Relaxed structures: Fm-3m PrN(100) on I-42d CuBS2(101)

4 cells of PrN(100) on 2 of CuBS2(101), with [001] along [010]; the film is strained by −1.1% and −4.4% in the plane and +2.0% along its normal. The learned potential PET-MAD placed the film on the substrate, for up to three pairs of terminations. DFT then relaxed up to 6 Å on each side of the interface, with the rest of the substrate held and the rest of the film rigid, and the same atoms of each slab alone.

The interface (20 B, 20 Cu, 36 N, 36 Pr and 40 S atoms), relaxed in r2SCAN+rVV10:
152
Lattice="4.9743 0 0 0 10.2938 0 0 0 57.6" pbc="T T F"
S 1.211 3.147 6.698
S 3.699 8.294 6.698
S 3.466 1.064 7.328
S 0.979 6.211 7.328
B 0.268 4.503 7.515
B 2.755 9.65 7.515
B 2.464 2.561 8.003
B 4.951 7.708 8.003
S 3.653 4.152 8.345
S 1.166 9.299 8.345
Cu 4.912 0.728 9.073
Cu 2.424 5.875 9.073
S 1.515 2.241 9.661
S 4.003 7.388 9.661
Cu 0.007 3.855 10.155
Cu 2.494 9.002 10.155
S 3.728 0.425 10.968
S 1.241 5.572 10.968
B 2.484 1.873 11.287
B 4.971 7.02 11.287
S 3.468 3.468 11.822
S 0.981 8.615 11.822
B 2.487 5.055 12.367
B 0 10.202 12.367
S 1.244 1.368 12.681
S 3.731 6.515 12.681
Cu 0 3.083 13.456
Cu 2.487 8.229 13.456
S 1.507 4.67 14
S 3.994 9.817 14
Cu 2.487 1.11 14.544
Cu 0 6.257 14.544
S 3.731 2.824 15.319
S 1.244 7.971 15.319
B 2.487 4.284 15.633
B 0 9.431 15.633
S 0.981 0.725 16.177
S 3.468 5.872 16.177
B 0 2.312 16.722
B 2.487 7.459 16.722
S 1.244 3.772 17.036
S 3.731 8.919 17.036
Cu 2.487 0.339 17.811
Cu 0 5.486 17.811
S 3.994 1.927 18.355
S 1.507 7.073 18.355
Cu 2.487 3.514 18.899
Cu 0 8.661 18.899
S 1.244 0.081 19.674
S 3.731 5.228 19.674
B 0 1.541 19.988
B 2.487 6.688 19.988
S 0.981 3.128 20.532
S 3.468 8.275 20.532
B 0 4.716 21.077
B 2.487 9.863 21.077
S 3.731 1.029 21.391
S 1.244 6.176 21.391
Cu 2.487 2.743 22.165
Cu 0 7.89 22.165
S 3.982 4.311 22.709
S 1.494 9.482 22.737
Cu 4.92 0.746 23.304
Cu 2.462 5.872 23.261
S 3.697 7.628 23.948
S 1.246 2.466 23.997
B 4.961 3.886 24.345
B 2.488 9.065 24.375
S 0.919 5.505 24.842
S 3.446 0.34 24.966
B 4.897 7.129 25.332
B 2.38 1.924 25.48
S 3.779 3.351 25.801
S 1.233 8.489 25.802
Cu 2.581 5.218 26.164
Cu 0.214 0.126 26.317
S 4.04 6.741 26.958
S 1.594 1.669 27.139
Cu 4.308 4.573 27.807
Cu 1.996 7.439 27.767
Pr 4.384 2.082 29.607
Pr 1.908 9.974 29.617
N 4.395 4.594 29.721
N 1.903 7.327 29.698
Pr 4.418 7.377 29.728
Pr 1.897 4.627 29.751
N 4.396 9.845 29.867
N 1.899 2.157 30.014
N 1.902 4.75 32.181
Pr 4.39 4.693 32.314
Pr 1.911 7.317 32.293
N 4.394 7.266 32.267
N 1.905 9.843 32.3
Pr 4.393 9.889 32.316
Pr 1.901 2.113 32.351
N 4.389 2.148 32.367
N 1.902 2.141 34.964
Pr 4.389 2.141 34.964
Pr 1.902 4.714 34.964
N 4.389 4.714 34.964
N 1.902 7.288 34.964
Pr 4.389 7.288 34.964
Pr 1.902 9.861 34.964
N 4.389 9.861 34.964
Pr 1.902 2.141 37.616
N 4.389 2.141 37.616
N 1.902 4.714 37.616
Pr 4.389 4.714 37.616
Pr 1.902 7.288 37.616
N 4.389 7.288 37.616
N 1.902 9.861 37.616
Pr 4.389 9.861 37.616
N 1.902 2.141 40.268
Pr 4.389 2.141 40.268
Pr 1.902 4.714 40.268
N 4.389 4.714 40.268
N 1.902 7.288 40.268
Pr 4.389 7.288 40.268
Pr 1.902 9.861 40.268
N 4.389 9.861 40.268
Pr 1.902 2.141 42.92
N 4.389 2.141 42.92
N 1.902 4.714 42.92
Pr 4.389 4.714 42.92
Pr 1.902 7.288 42.92
N 4.389 7.288 42.92
N 1.902 9.861 42.92
Pr 4.389 9.861 42.92
N 1.902 2.141 45.572
Pr 4.389 2.141 45.572
Pr 1.902 4.714 45.572
N 4.389 4.714 45.572
N 1.902 7.288 45.572
Pr 4.389 7.288 45.572
Pr 1.902 9.861 45.572
N 4.389 9.861 45.572
Pr 1.901 2.139 48.253
Pr 4.389 4.712 48.253
Pr 1.901 7.286 48.253
Pr 4.389 9.859 48.253
N 4.392 2.147 48.362
N 1.905 4.72 48.362
N 4.392 7.293 48.362
N 1.905 9.867 48.362
N 1.906 2.142 50.751
N 4.393 4.716 50.751
N 1.906 7.289 50.751
N 4.393 9.863 50.751
Pr 4.391 2.14 50.891
Pr 1.904 4.714 50.891
Pr 4.391 7.287 50.891
Pr 1.904 9.861 50.891

The strained slab of Fm-3m PrN(100) alone (36 N and 36 Pr atoms), relaxed in r2SCAN+rVV10:
72
Lattice="4.9743 0 0 0 10.2938 0 0 0 34.56" pbc="T T F"
Pr 4.311 2.058 6.751
Pr 1.824 4.631 6.752
Pr 4.311 7.205 6.752
Pr 1.824 9.778 6.751
N 1.824 2.057 6.873
N 4.311 4.63 6.873
N 1.824 7.203 6.873
N 4.311 9.777 6.873
Pr 1.824 2.056 9.323
N 4.311 2.059 9.269
N 1.824 4.633 9.27
Pr 4.311 4.629 9.323
Pr 1.824 7.203 9.323
N 4.311 7.206 9.269
N 1.824 9.78 9.269
Pr 4.311 9.776 9.323
N 1.824 2.057 11.977
Pr 4.311 2.057 11.977
Pr 1.824 4.63 11.977
N 4.311 4.63 11.977
N 1.824 7.204 11.977
Pr 4.311 7.204 11.977
Pr 1.824 9.777 11.977
N 4.311 9.777 11.977
Pr 1.824 2.057 14.629
N 4.311 2.057 14.629
N 1.824 4.63 14.629
Pr 4.311 4.63 14.629
Pr 1.824 7.204 14.629
N 4.311 7.204 14.629
N 1.824 9.777 14.629
Pr 4.311 9.777 14.629
N 1.824 2.057 17.281
Pr 4.311 2.057 17.281
Pr 1.824 4.63 17.281
N 4.311 4.63 17.281
N 1.824 7.204 17.281
Pr 4.311 7.204 17.281
Pr 1.824 9.777 17.281
N 4.311 9.777 17.281
Pr 1.824 2.057 19.933
N 4.311 2.057 19.933
N 1.824 4.63 19.933
Pr 4.311 4.63 19.933
Pr 1.824 7.204 19.933
N 4.311 7.204 19.933
N 1.824 9.777 19.933
Pr 4.311 9.777 19.933
N 1.824 2.057 22.586
Pr 4.311 2.057 22.586
Pr 1.824 4.63 22.586
N 4.311 4.63 22.586
N 1.824 7.204 22.586
Pr 4.311 7.204 22.586
Pr 1.824 9.777 22.586
N 4.311 9.777 22.586
Pr 1.823 2.055 25.266
Pr 4.31 4.628 25.266
Pr 1.823 7.202 25.266
Pr 4.31 9.775 25.266
N 4.313 2.062 25.375
N 1.826 4.636 25.375
N 4.313 7.209 25.375
N 1.826 9.783 25.375
N 1.827 2.058 27.764
N 4.314 4.632 27.764
N 1.827 7.205 27.764
N 4.314 9.778 27.764
Pr 4.312 2.057 27.904
Pr 1.825 4.63 27.904
Pr 4.312 7.203 27.904
Pr 1.825 9.777 27.904

The interface (20 B, 20 Cu, 36 N, 36 Pr and 40 S atoms), relaxed in r2SCAN+rVV10:
152
Lattice="4.9743 0 0 0 10.2938 0 0 0 57.6" pbc="T T F"
S 4.327 5.088 6.601
S 1.839 10.235 6.601
Cu 2.574 3.954 6.751
Cu 0.087 9.101 6.751
Cu 0.241 1.209 7.572
Cu 2.728 6.356 7.572
S 1.191 3.138 8.121
S 3.678 8.284 8.121
B 4.929 4.648 8.367
B 2.442 9.795 8.367
S 3.47 1.075 8.938
S 0.982 6.222 8.938
B 2.497 2.661 9.499
B 0.01 7.808 9.499
S 3.721 4.126 9.809
S 1.234 9.273 9.809
Cu 4.962 0.695 10.581
Cu 2.475 5.842 10.581
S 1.515 2.265 11.125
S 4.002 7.412 11.125
Cu 0 3.853 11.668
Cu 2.487 9 11.668
S 3.731 0.42 12.443
S 1.244 5.567 12.443
B 2.487 1.881 12.757
B 0 7.027 12.757
S 3.468 3.468 13.302
S 0.981 8.615 13.302
B 2.487 5.055 13.846
B 0 10.202 13.846
S 1.244 1.368 14.16
S 3.731 6.515 14.16
Cu 0 3.083 14.935
Cu 2.487 8.229 14.935
S 1.507 4.67 15.479
S 3.994 9.817 15.479
Cu 2.487 1.11 16.023
Cu 0 6.257 16.023
S 3.731 2.824 16.798
S 1.244 7.971 16.798
B 2.487 4.284 17.112
B 0 9.431 17.112
S 0.981 0.725 17.657
S 3.468 5.872 17.657
B 0 2.312 18.201
B 2.487 7.459 18.201
S 1.244 3.772 18.515
S 3.731 8.919 18.515
Cu 2.487 0.339 19.29
Cu 0 5.486 19.29
S 3.994 1.927 19.834
S 1.507 7.073 19.834
Cu 2.487 3.514 20.378
Cu 0 8.661 20.378
S 1.244 0.081 21.153
S 3.731 5.228 21.153
B 0 1.541 21.467
B 2.487 6.688 21.467
S 0.981 3.128 22.012
S 3.468 8.275 22.012
B 2.48 9.87 22.544
B 4.964 4.722 22.556
S 3.724 1.028 22.874
S 1.237 6.17 22.88
Cu 2.478 2.742 23.678
Cu 4.965 7.889 23.672
S 3.994 4.352 24.191
S 1.503 9.506 24.153
Cu 4.909 0.725 24.767
Cu 2.404 5.852 24.781
S 1.156 2.457 25.469
S 3.618 7.591 25.451
B 4.963 4.023 25.837
B 2.474 9.155 25.784
B 0.208 7.242 26.33
B 2.69 2.061 26.377
S 3.447 0.363 26.488
S 0.959 5.535 26.524
S 1.129 8.645 27.047
S 3.709 3.378 27.155
Pr 4.907 1.985 29.777
Pr 2.425 4.59 29.773
Pr 4.929 7.134 29.816
Pr 2.429 9.702 29.793
N 2.395 1.956 29.948
N 4.927 4.578 29.994
N 2.468 7.088 29.994
N 4.896 9.718 29.999
Pr 2.425 1.991 32.395
N 4.908 1.996 32.374
N 2.428 4.556 32.4
Pr 4.913 4.553 32.407
Pr 2.429 7.129 32.417
N 4.92 7.144 32.371
N 2.424 9.707 32.381
Pr 4.913 9.711 32.412
N 2.427 1.987 35.066
Pr 4.914 1.987 35.066
Pr 2.427 4.56 35.066
N 4.914 4.56 35.066
N 2.427 7.134 35.066
Pr 4.914 7.134 35.066
Pr 2.427 9.707 35.066
N 4.914 9.707 35.066
Pr 2.427 1.987 37.718
N 4.914 1.987 37.718
N 2.427 4.56 37.718
Pr 4.914 4.56 37.718
Pr 2.427 7.134 37.718
N 4.914 7.134 37.718
N 2.427 9.707 37.718
Pr 4.914 9.707 37.718
N 2.427 1.987 40.37
Pr 4.914 1.987 40.37
Pr 2.427 4.56 40.37
N 4.914 4.56 40.37
N 2.427 7.134 40.37
Pr 4.914 7.134 40.37
Pr 2.427 9.707 40.37
N 4.914 9.707 40.37
Pr 2.427 1.987 43.022
N 4.914 1.987 43.022
N 2.427 4.56 43.022
Pr 4.914 4.56 43.022
Pr 2.427 7.134 43.022
N 4.914 7.134 43.022
N 2.427 9.707 43.022
Pr 4.914 9.707 43.022
N 2.427 1.987 45.674
Pr 4.914 1.987 45.674
Pr 2.427 4.56 45.674
N 4.914 4.56 45.674
N 2.427 7.134 45.674
Pr 4.914 7.134 45.674
Pr 2.427 9.707 45.674
N 4.914 9.707 45.674
Pr 2.426 1.985 48.355
Pr 4.913 4.558 48.355
Pr 2.426 7.132 48.355
Pr 4.913 9.705 48.355
N 4.917 1.992 48.464
N 2.43 4.566 48.464
N 4.917 7.139 48.464
N 2.43 9.713 48.464
N 2.431 1.988 50.853
N 4.918 4.562 50.853
N 2.431 7.135 50.853
N 4.918 9.709 50.853
Pr 4.916 1.986 50.993
Pr 2.429 4.56 50.993
Pr 4.916 7.133 50.993
Pr 2.429 9.707 50.993
